Relaxed structures from a DFT study of tricarbonyl(2,3-dimethylbutadiene)ruthenium adsorbed on amorphous SiO2 with 2.1 OSiMe3 and 2.1 OH per nm²

They can include metastable forms and reference structures, such as a clean host or a free molecule. Learned potentials proposed many of the starting structures, and made any amorphous part.

A slab (C18H46O63RuSi32), relaxed in r2SCAN+rVV10 with the first 34 atoms held:
160
Lattice="12.0481 0 0 -0.1842 12.0409 0 0 0 35" pbc="T T F"
H 6.495 8.504 5
H 1.397 2.37 5.221
H 5.891 4.253 5.189
H 11.44 11.547 5.236
O 0.269 11.591 5.618
O 0.771 2.226 5.933
O 8.161 3.645 6.092
H 10.633 4.226 6.212
Si 6.606 3.958 6.436
Si 6.571 8.685 6.449
Si 0.771 0.764 6.654
O 7.192 10.182 6.744
H 2.94 4.14 6.884
Si 9.444 3.98 7.027
O 5.941 2.668 7.147
O 7.549 7.546 7.092
O 5.076 8.57 7.086
O 2.237 0.405 7.21
O 6.488 5.182 7.481
O 9.145 0.083 7.704
O 11.695 0.874 7.784
O 9.067 5.368 7.81
O 3.884 10.753 7.875
O 9.703 2.679 7.951
Si 7.654 6.183 7.968
Si 7.948 10.878 8
Si 3.326 0.06 8.346
Si 10.2 1.178 8.301
Si 4.285 9.267 8.312
O 8.806 9.659 8.647
O 2.967 8.441 8.835
O 6.863 11.426 9.101
O 5.329 9.28 9.562
O 2.308 11.819 9.685
Si 3.015 4.298 8.332
O 3.025 5.895 8.455
O 4.473 1.161 8.66
Si 5.364 2.513 8.665
O 4.383 3.742 8.991
O 1.803 3.61 9.163
O 7.322 6.44 9.53
Si 2.855 7.019 9.572
O 6.537 2.609 9.797
O 10.341 1.098 9.906
Si 9.203 9.473 10.21
O 1.415 6.782 10.278
O 10.679 10.032 10.466
O 11.738 3.263 10.571
O 4.143 7.024 10.574
Si 1.307 3.325 10.683
O 9.012 7.966 10.724
Si 7.101 11.479 10.699
O 9.041 3.167 10.789
Si 10.457 2.356 10.936
Si 4.968 8.395 10.912
Si 7.607 2.428 11.004
Si 7.67 7.078 10.969
Si 2.013 0.301 11.137
O 7.943 0.848 11.076
O 8.172 10.35 11.104
O 1.982 1.934 11.218
O 0.323 11.839 11.37
O 6.413 7.985 11.507
O 1.701 4.585 11.657
O 5.843 11.274 11.692
Si 1.174 6.133 11.754
O 3.962 9.249 11.845
Si 11.409 10.623 11.782
O 7.973 6.007 12.123
O 11.711 6.161 12.34
O 0.237 9.374 12.312
O 2.771 11.635 12.258
O 10.714 1.831 12.433
O 7.093 2.765 12.505
O 1.946 7.209 12.714
O 10.307 11.251 12.821
Si 3.356 10.277 12.94
H 7.927 10.2 13.236
Si 1.143 8.498 13.337
Si 5.948 11.22 13.336
Si 10.282 0.702 13.499
H 4.325 3.414 13.634
Si 8.324 6.226 13.712
Si 7.329 1.844 13.841
H 5.251 4.911 13.832
O 9.726 7.05 13.803
O 7.148 10.231 13.807
O 6.214 0.683 13.885
O 8.746 1.058 13.901
Si 11.258 6.571 13.875
O 2.252 9.54 13.872
O 4.563 10.661 13.931
H 6.975 7.972 14.208
C 4.654 4.162 14.36
O 8.615 4.834 14.438
O 0.097 7.862 14.388
O 7.15 7.056 14.458
H 7.954 4.189 14.735
H 3.764 4.676 14.735
O 11.19 0.757 14.816
O 11.557 5.351 14.854
O 7.058 2.787 15.124
O 4.211 7.584 15.175
H 10.624 9.666 15.294
H 9.107 10.484 15.668
H 4.327 1.281 15.807
H 0.462 2.676 15.768
Si 5.61 3.398 15.762
H 1.893 3.7 15.857
H 1.255 10.973 15.884
C 10.133 10.326 16.013
C 4.684 8.025 16.12
Si 11.052 11.93 16.24
C 0.946 3.465 16.348
H 5.271 11.127 16.304
Si 11.911 4.975 16.429
H 7.053 10.781 16.433
H 6.637 5.507 16.518
C 4.666 2.006 16.552
C 0.791 11.62 16.633
H 1.545 0.51 16.677
H 1.699 6.628 16.651
H 9.749 3.857 16.828
C 6.077 10.717 16.899
C 6.139 4.666 17.005
H 10.077 9.781 16.96
H 3.783 2.399 17.063
C 0.788 6.395 17.209
H 0.18 7.302 17.24
H 3.542 10.735 17.152
H 9.385 1.154 17.283
H 5.272 1.474 17.289
H 1.173 3.074 17.344
C 10.31 4.655 17.317
H 9.684 5.55 17.308
H 5.268 5.058 17.537
C 10.418 0.921 17.555
O 8.238 7.68 17.637
H 0.889 11.123 17.601
H 10.944 1.865 17.704
H 6.823 4.243 17.745
C 7.156 8.057 17.67
Ru 5.394 8.793 17.727
C 3.714 10.176 18.064
H 1.078 6.147 18.234
C 6.041 10.823 18.331
H 10.477 4.371 18.36
H 10.402 0.392 18.511
H 2.808 9.808 18.533
H 8.165 10.883 18.538
C 4.788 10.537 18.948
C 4.742 7.487 18.953
C 7.278 11.163 19.106
H 7.512 0.204 19.267
O 4.32 6.727 19.704
H 7.321 10.677 20.08
C 4.592 10.552 20.435
H 3.758 9.908 20.715
H 4.345 11.568 20.76
H 5.476 10.232 20.984

A slab (C18H46O63RuSi32), relaxed in r2SCAN+rVV10 with the first 34 atoms held:
160
Lattice="12.0481 0 0 -0.1842 12.0409 0 0 0 35" pbc="T T F"
H 6.495 8.504 5
H 1.397 2.37 5.221
H 5.891 4.253 5.189
H 11.44 11.547 5.236
O 0.269 11.591 5.618
O 0.771 2.226 5.933
O 8.161 3.645 6.092
H 10.633 4.226 6.212
Si 6.606 3.958 6.436
Si 6.571 8.685 6.449
Si 0.771 0.764 6.654
O 7.192 10.182 6.744
H 2.94 4.14 6.884
Si 9.444 3.98 7.027
O 5.941 2.668 7.147
O 7.549 7.546 7.092
O 5.076 8.57 7.086
O 2.237 0.405 7.21
O 6.488 5.182 7.481
O 9.145 0.083 7.704
O 11.695 0.874 7.784
O 9.067 5.368 7.81
O 3.884 10.753 7.875
O 9.703 2.679 7.951
Si 7.654 6.183 7.968
Si 7.948 10.878 8
Si 3.326 0.06 8.346
Si 10.2 1.178 8.301
Si 4.285 9.267 8.312
O 8.806 9.659 8.647
O 2.967 8.441 8.835
O 6.863 11.426 9.101
O 5.329 9.28 9.562
O 2.308 11.819 9.685
Si 3.014 4.297 8.331
O 3.015 5.894 8.455
O 4.47 1.164 8.66
Si 5.363 2.514 8.663
O 4.383 3.745 8.99
O 1.804 3.604 9.161
O 7.315 6.427 9.533
Si 2.845 7.019 9.57
O 6.54 2.616 9.788
O 10.34 1.092 9.907
Si 9.208 9.471 10.21
O 1.404 6.782 10.276
O 10.693 10.005 10.475
O 11.738 3.263 10.566
O 4.131 7.025 10.575
Si 1.305 3.321 10.68
O 9.008 7.956 10.712
Si 7.107 11.464 10.71
O 9.046 3.163 10.78
Si 10.46 2.35 10.935
Si 4.955 8.399 10.905
Si 7.608 2.43 10.992
Si 7.662 7.086 10.962
Si 2.009 0.296 11.136
O 7.923 0.85 11.088
O 8.186 10.348 11.088
O 1.975 1.93 11.22
O 0.327 11.819 11.363
O 6.394 7.977 11.503
O 1.703 4.583 11.652
O 5.86 11.236 11.717
Si 1.176 6.131 11.753
O 3.957 9.247 11.849
Si 11.402 10.615 11.794
O 7.957 6.029 12.146
O 2.768 11.637 12.261
O 10.722 1.834 12.434
O 11.719 6.152 12.361
O 0.222 9.37 12.356
O 7.099 2.806 12.488
O 1.957 7.208 12.706
O 10.315 11.266 12.82
Si 3.364 10.285 12.941
Si 1.157 8.492 13.349
Si 5.969 11.236 13.366
Si 10.27 0.704 13.498
H 4.244 3.394 13.631
H 5.234 4.844 13.732
Si 8.316 6.387 13.704
Si 7.326 1.876 13.82
O 9.756 7.111 13.809
O 6.206 0.723 13.858
O 8.75 1.12 13.906
Si 11.268 6.571 13.891
O 2.271 9.531 13.878
H 7.289 9.454 13.919
O 7.229 10.424 13.936
O 4.565 10.673 13.933
H 6.336 7.363 14.13
C 4.617 4.157 14.319
O 7.276 7.534 14.251
O 0.148 7.824 14.42
O 8.423 5.084 14.615
H 7.84 4.312 14.689
H 3.757 4.724 14.684
O 11.168 0.76 14.827
O 11.482 5.33 14.868
O 7.041 2.841 15.089
O 4.446 7.614 15.097
H 10.644 9.631 15.272
H 9.125 10.457 15.589
Si 5.578 3.4 15.725
H 4.335 1.259 15.751
H 0.491 2.675 15.769
H 1.266 10.987 15.831
H 1.86 3.778 15.906
C 10.135 10.293 15.975
C 4.788 8.057 16.103
Si 11.047 11.896 16.224
C 0.916 3.482 16.371
Si 11.797 4.929 16.445
H 5.302 11.135 16.363
C 4.651 1.989 16.5
H 6.581 5.508 16.545
H 7.079 10.798 16.539
C 0.792 11.596 16.604
H 1.533 0.491 16.687
H 9.674 3.699 16.739
H 1.487 6.668 16.799
H 10.048 9.753 16.923
H 3.756 2.364 17.003
C 6.053 4.665 16.996
C 6.092 10.728 16.98
H 5.262 1.47 17.242
H 3.549 10.733 17.16
H 9.379 1.067 17.335
C 10.187 4.505 17.27
H 9.523 5.371 17.268
C 0.558 6.379 17.297
H -0.098 7.253 17.303
H 1.141 3.089 17.366
H 5.161 5.049 17.496
C 10.421 0.842 17.58
H 0.894 11.062 17.552
H 10.935 1.789 17.746
O 8.231 7.666 17.716
C 7.154 8.055 17.74
H 6.708 4.234 17.757
Ru 5.387 8.788 17.754
C 3.696 10.165 18.071
H 10.34 4.193 18.306
H 0.796 6.13 18.335
C 6.012 10.812 18.411
H 10.432 0.286 18.522
H 2.779 9.786 18.508
H 8.13 10.874 18.674
C 4.7 7.458 18.94
C 4.743 10.515 18.989
C 7.228 11.138 19.226
H 7.453 0.176 19.411
O 4.258 6.682 19.661
H 7.247 10.631 20.189
C 4.505 10.506 20.469
H 3.668 9.853 20.716
H 4.24 11.515 20.802
H 5.374 10.183 21.04

A slab (C18H46O63RuSi32), relaxed in r2SCAN+rVV10 with the first 34 atoms held:
160
Lattice="12.0481 0 0 -0.1842 12.0409 0 0 0 35" pbc="T T F"
H 6.495 8.504 5
H 1.397 2.37 5.221
H 5.891 4.253 5.189
H 11.44 11.547 5.236
O 0.269 11.591 5.618
O 0.771 2.226 5.933
O 8.161 3.645 6.092
H 10.633 4.226 6.212
Si 6.606 3.958 6.436
Si 6.571 8.685 6.449
Si 0.771 0.764 6.654
O 7.192 10.182 6.744
H 2.94 4.14 6.884
Si 9.444 3.98 7.027
O 5.941 2.668 7.147
O 7.549 7.546 7.092
O 5.076 8.57 7.086
O 2.237 0.405 7.21
O 6.488 5.182 7.481
O 9.145 0.083 7.704
O 11.695 0.874 7.784
O 9.067 5.368 7.81
O 3.884 10.753 7.875
O 9.703 2.679 7.951
Si 7.654 6.183 7.968
Si 7.948 10.878 8
Si 3.326 0.06 8.346
Si 10.2 1.178 8.301
Si 4.285 9.267 8.312
O 8.806 9.659 8.647
O 2.967 8.441 8.835
O 6.863 11.426 9.101
O 5.329 9.28 9.562
O 2.308 11.819 9.685
Si 3.014 4.297 8.331
O 3.03 5.894 8.449
O 4.476 1.16 8.661
Si 5.367 2.513 8.67
O 4.381 3.74 8.991
O 1.8 3.612 9.162
O 7.327 6.433 9.533
Si 2.858 7.016 9.567
O 6.53 2.616 9.816
O 10.337 1.095 9.907
Si 9.204 9.471 10.208
O 1.416 6.776 10.266
O 10.686 10.024 10.446
O 11.734 3.258 10.575
O 4.144 7.022 10.571
Si 1.302 3.323 10.681
O 9.012 7.966 10.725
Si 7.102 11.478 10.699
O 9.041 3.161 10.807
Si 10.456 2.347 10.943
Si 4.967 8.393 10.911
Si 7.603 2.429 11.022
Si 7.671 7.075 10.971
Si 2.016 0.3 11.137
O 7.937 0.849 11.078
O 8.179 10.354 11.103
O 1.977 1.932 11.216
O 0.331 11.825 11.369
O 6.414 7.986 11.5
O 1.696 4.582 11.655
Si 1.172 6.132 11.742
O 5.846 11.274 11.697
O 3.958 9.251 11.837
Si 11.421 10.6 11.764
O 7.978 6.013 12.135
O 11.706 6.174 12.319
O 0.241 9.346 12.287
O 2.78 11.641 12.257
O 10.723 1.807 12.436
O 7.109 2.755 12.539
O 1.952 7.201 12.704
O 10.32 11.217 12.809
Si 3.356 10.277 12.934
Si 1.15 8.488 13.325
H 7.945 10.235 13.261
Si 5.945 11.216 13.34
Si 10.293 0.663 13.488
Si 8.307 6.301 13.721
O 9.74 7.065 13.807
O 7.145 10.221 13.806
O 6.213 0.673 13.906
O 8.749 0.988 13.869
Si 7.352 1.811 13.859
Si 11.265 6.569 13.861
O 2.241 9.548 13.859
O 4.562 10.652 13.93
H 7.04 8.145 14.117
O 7.162 7.225 14.387
O 0.111 7.853 14.383
H 4.464 4.068 14.516
O 8.522 4.952 14.548
H 7.89 4.232 14.682
O 11.188 0.711 14.814
O 11.57 5.33 14.814
O 4.218 7.639 14.815
H 5.558 5.335 15.081
O 7.176 2.727 15.168
H 10.55 9.627 15.235
H 1.985 3.59 15.436
C 4.957 4.482 15.402
H 0.537 2.59 15.568
H 9.055 10.464 15.655
C 4.659 7.883 15.841
H 4.45 1.284 15.925
H 1.221 10.881 15.877
C 10.084 10.278 15.977
C 1.116 3.373 16.062
H 4.176 4.863 16.066
Si 11.028 11.863 16.227
Si 5.986 3.205 16.265
Si 0.09 4.903 16.311
H 1.985 6.504 16.338
H 5.19 10.842 16.367
H 6.974 10.506 16.48
C 0.761 11.524 16.632
H 1.526 0.406 16.687
C 4.956 1.746 16.775
H 9.991 3.867 16.918
H 10.034 9.712 16.912
C 5.995 10.39 16.932
H 1.482 2.981 17.015
C 1.145 6.278 17
H 0.573 7.199 17.131
H 9.373 1.116 17.247
H 3.458 10.366 17.175
H 5.554 0.979 17.27
C 10.653 4.599 17.385
H 7.553 4.74 17.389
O 8.199 7.36 17.395
C 10.392 0.848 17.546
H 4.191 2.081 17.482
H 10.081 5.522 17.508
C 7.104 7.696 17.45
Ru 5.327 8.392 17.56
H 0.849 11.015 17.595
H 10.938 1.774 17.73
C 6.921 3.907 17.705
H 1.555 5.991 17.973
C 3.632 9.717 18.026
H 7.569 3.154 18.16
H 10.926 4.236 18.379
H 2.727 9.293 18.448
C 5.95 10.36 18.367
H 10.332 0.299 18.489
H 6.235 4.271 18.474
C 4.664 6.922 18.575
H 8.074 10.453 18.585
C 4.698 10 18.948
O 4.238 6.044 19.183
C 7.179 10.649 19.177
H 7.197 11.71 19.45
H 7.235 10.067 20.095
C 4.496 9.869 20.428
H 3.674 9.184 20.639
H 4.226 10.843 20.848
H 5.383 9.514 20.95

A slab (C18H46O63RuSi32), relaxed in r2SCAN+rVV10 with the first 34 atoms held:
160
Lattice="12.0481 0 0 -0.1842 12.0409 0 0 0 35" pbc="T T F"
H 6.495 8.504 5
H 1.397 2.37 5.221
H 5.891 4.253 5.189
H 11.44 11.547 5.236
O 0.269 11.591 5.618
O 0.771 2.226 5.933
O 8.161 3.645 6.092
H 10.633 4.226 6.212
Si 6.606 3.958 6.436
Si 6.571 8.685 6.449
Si 0.771 0.764 6.654
O 7.192 10.182 6.744
H 2.94 4.14 6.884
Si 9.444 3.98 7.027
O 5.941 2.668 7.147
O 7.549 7.546 7.092
O 5.076 8.57 7.086
O 2.237 0.405 7.21
O 6.488 5.182 7.481
O 9.145 0.083 7.704
O 11.695 0.874 7.784
O 9.067 5.368 7.81
O 3.884 10.753 7.875
O 9.703 2.679 7.951
Si 7.654 6.183 7.968
Si 7.948 10.878 8
Si 3.326 0.06 8.346
Si 10.2 1.178 8.301
Si 4.285 9.267 8.312
O 8.806 9.659 8.647
O 2.967 8.441 8.835
O 6.863 11.426 9.101
O 5.329 9.28 9.562
O 2.308 11.819 9.685
Si 3.015 4.298 8.331
O 3.019 5.894 8.454
O 4.471 1.163 8.66
Si 5.364 2.513 8.664
O 4.383 3.744 8.99
O 1.804 3.608 9.162
O 7.317 6.427 9.534
Si 2.848 7.018 9.569
O 6.539 2.616 9.791
O 10.34 1.092 9.906
Si 9.209 9.471 10.21
O 1.407 6.782 10.275
O 10.695 10.005 10.471
O 11.738 3.262 10.566
O 4.133 7.025 10.576
Si 1.305 3.323 10.68
O 9.01 7.957 10.713
Si 7.109 11.465 10.71
O 9.046 3.163 10.78
Si 10.46 2.35 10.934
Si 4.957 8.399 10.906
Si 7.609 2.43 10.995
Si 7.664 7.085 10.963
Si 2.011 0.298 11.136
O 7.925 0.85 11.087
O 8.187 10.348 11.088
O 1.978 1.932 11.219
O 0.327 11.824 11.36
O 6.396 7.977 11.503
O 1.699 4.584 11.655
O 5.862 11.239 11.719
Si 1.176 6.133 11.752
O 3.96 9.248 11.849
Si 11.408 10.615 11.788
O 7.958 6.029 12.149
O 0.238 9.372 12.34
O 2.77 11.639 12.26
O 10.722 1.831 12.432
O 11.717 6.164 12.353
O 7.104 2.803 12.494
O 1.959 7.206 12.708
O 10.322 11.26 12.819
Si 3.367 10.288 12.941
Si 1.162 8.495 13.344
Si 5.973 11.236 13.368
Si 10.276 0.699 13.496
H 4.243 3.442 13.695
Si 8.32 6.384 13.707
Si 7.335 1.872 13.825
H 5.272 4.866 13.774
O 9.756 7.115 13.809
O 6.212 0.722 13.865
O 8.756 1.11 13.906
Si 11.271 6.58 13.885
O 2.276 9.532 13.878
H 7.289 9.452 13.921
O 7.233 10.421 13.934
O 4.568 10.675 13.934
H 6.336 7.348 14.149
O 7.277 7.524 14.261
C 4.65 4.195 14.375
O 0.144 7.838 14.412
O 8.441 5.08 14.615
H 7.864 4.304 14.688
O 11.182 0.758 14.819
H 3.813 4.785 14.758
O 11.501 5.34 14.857
O 7.065 2.838 15.096
O 4.453 7.629 15.143
H 10.649 9.638 15.282
H 9.137 10.472 15.61
H 0.478 2.651 15.695
H 4.356 1.286 15.785
Si 5.621 3.413 15.761
H 1.886 3.709 15.768
H 1.283 10.977 15.805
C 10.149 10.304 15.989
C 4.807 8.076 16.143
Si 11.074 11.902 16.221
C 0.956 3.442 16.277
Si 11.888 4.924 16.414
H 5.324 11.148 16.36
C 4.688 2.006 16.536
H 7.103 10.806 16.509
H 6.658 5.504 16.582
C 0.821 11.59 16.583
H 1.57 0.481 16.66
H 1.654 6.598 16.677
H 9.745 3.764 16.799
H 10.068 9.768 16.939
C 6.132 4.661 17.035
C 6.123 10.746 16.968
H 3.803 2.388 17.052
C 0.744 6.34 17.226
H 3.585 10.765 17.194
H 9.436 1.11 17.338
H 5.302 1.475 17.267
H 1.215 3.039 17.26
C 10.304 4.55 17.31
H 9.668 5.437 17.336
H 0.124 7.238 17.273
H 0.928 11.054 17.529
C 10.475 0.867 17.578
H 5.254 5.048 17.558
H 11.007 1.806 17.735
O 8.263 7.683 17.732
H 6.799 4.217 17.778
C 7.188 8.079 17.761
Ru 5.425 8.82 17.782
C 3.745 10.209 18.109
H 1.033 6.074 18.247
H 10.487 4.232 18.34
C 6.07 10.852 18.399
H 10.482 0.317 18.523
H 2.834 9.841 18.568
H 8.192 10.908 18.621
C 4.741 7.505 18.986
C 4.81 10.569 19.004
C 7.302 11.185 19.185
H 7.536 0.225 19.352
O 4.3 6.737 19.716
H 7.338 10.694 20.156
C 4.599 10.587 20.488
H 3.762 9.946 20.763
H 4.351 11.604 20.807
H 5.477 10.268 21.048

A slab (C9H36O60Si32), relaxed in r2SCAN+rVV10 with the first 34 atoms held:
137
Lattice="12.0481 0 0 -0.1842 12.0409 0 0 0 31" pbc="T T F"
H 6.495 8.504 5
H 1.397 2.37 5.221
H 5.891 4.253 5.189
H 11.44 11.547 5.236
O 0.269 11.591 5.618
O 0.771 2.226 5.933
O 8.161 3.645 6.092
H 10.633 4.226 6.212
Si 6.606 3.958 6.436
Si 6.571 8.685 6.449
Si 0.771 0.764 6.654
O 7.192 10.182 6.744
H 2.94 4.14 6.884
Si 9.444 3.98 7.027
O 5.941 2.668 7.147
O 7.549 7.546 7.092
O 5.076 8.57 7.086
O 2.237 0.405 7.21
O 6.488 5.182 7.481
O 9.145 0.083 7.704
O 11.695 0.874 7.784
O 9.067 5.368 7.81
O 3.884 10.753 7.875
O 9.703 2.679 7.951
Si 7.654 6.183 7.968
Si 7.948 10.878 8
Si 3.326 0.06 8.346
Si 10.2 1.178 8.301
Si 4.285 9.267 8.312
O 8.806 9.659 8.647
O 2.967 8.441 8.835
O 6.863 11.426 9.101
O 5.329 9.28 9.562
O 2.308 11.819 9.685
Si 3.016 4.296 8.331
O 3.023 5.893 8.453
O 4.473 1.162 8.66
Si 5.365 2.513 8.666
O 4.385 3.743 8.991
O 1.806 3.603 9.162
O 7.319 6.438 9.529
Si 2.856 7.017 9.57
O 6.538 2.611 9.797
O 10.338 1.093 9.907
Si 9.203 9.472 10.21
O 1.414 6.78 10.273
O 10.683 10.021 10.47
O 11.739 3.255 10.567
O 4.143 7.023 10.571
Si 1.306 3.317 10.681
O 9.011 7.963 10.72
Si 7.102 11.477 10.701
O 9.043 3.163 10.791
Si 10.458 2.35 10.937
Si 4.968 8.394 10.91
Si 7.606 2.43 11.005
Si 7.668 7.078 10.966
Si 2.011 0.294 11.138
O 7.937 0.849 11.079
O 8.178 10.352 11.103
O 1.982 1.928 11.221
O 0.32 11.835 11.366
O 6.412 7.986 11.505
O 1.695 4.58 11.653
Si 1.167 6.127 11.744
O 5.848 11.266 11.698
O 3.963 9.244 11.846
Si 11.408 10.618 11.784
O 7.967 6.005 12.12
O 11.7 6.164 12.322
O 0.24 9.377 12.326
O 2.76 11.62 12.264
O 10.721 1.826 12.435
O 7.094 2.772 12.506
O 1.942 7.195 12.711
O 10.307 11.248 12.823
Si 3.36 10.268 12.945
Si 1.143 8.485 13.339
H 7.963 10.253 13.331
Si 5.948 11.223 13.344
Si 10.284 0.699 13.503
Si 8.309 6.237 13.708
Si 7.332 1.846 13.838
H 4.287 3.463 13.759
O 9.716 7.055 13.797
O 7.141 10.239 13.839
O 6.211 0.692 13.878
O 8.746 1.054 13.892
H 5.266 4.925 13.946
Si 11.246 6.562 13.859
O 2.269 9.506 13.876
O 4.566 10.657 13.934
H 6.987 7.999 14.221
O 8.598 4.85 14.442
O 7.134 7.072 14.446
O 0.097 7.84 14.385
C 4.667 4.186 14.485
H 7.946 4.191 14.726
O 11.184 0.75 14.825
O 11.533 5.323 14.819
H 3.809 4.719 14.904
O 7.083 2.785 15.127
H 10.535 9.671 15.217
H 0.497 2.635 15.695
H 1.29 10.95 15.731
H 4.412 1.233 15.84
Si 5.658 3.372 15.833
H 1.889 3.712 15.811
H 9.081 10.512 15.77
C 10.13 10.309 16.004
Si 11.098 11.884 16.226
C 0.947 3.433 16.29
Si 11.855 4.898 16.388
C 0.852 11.551 16.53
H 1.602 0.442 16.596
C 4.748 1.944 16.597
H 6.714 5.456 16.632
H 9.725 3.687 16.712
H 1.577 6.6 16.745
H 10.146 9.73 16.932
H 3.867 2.304 17.135
C 6.226 4.599 17.102
C 10.245 4.496 17.227
H 9.585 5.366 17.218
C 0.646 6.325 17.246
H 5.377 1.405 17.31
H 1.18 3.033 17.281
H 0.009 7.212 17.263
H 9.5 1.111 17.376
H 0.994 11.006 17.467
C 10.533 0.84 17.606
H 5.375 4.977 17.674
H 11.087 1.762 17.788
H 6.929 4.146 17.805
H 10.4 4.199 18.267
H 0.885 6.064 18.28
H 10.528 0.262 18.534
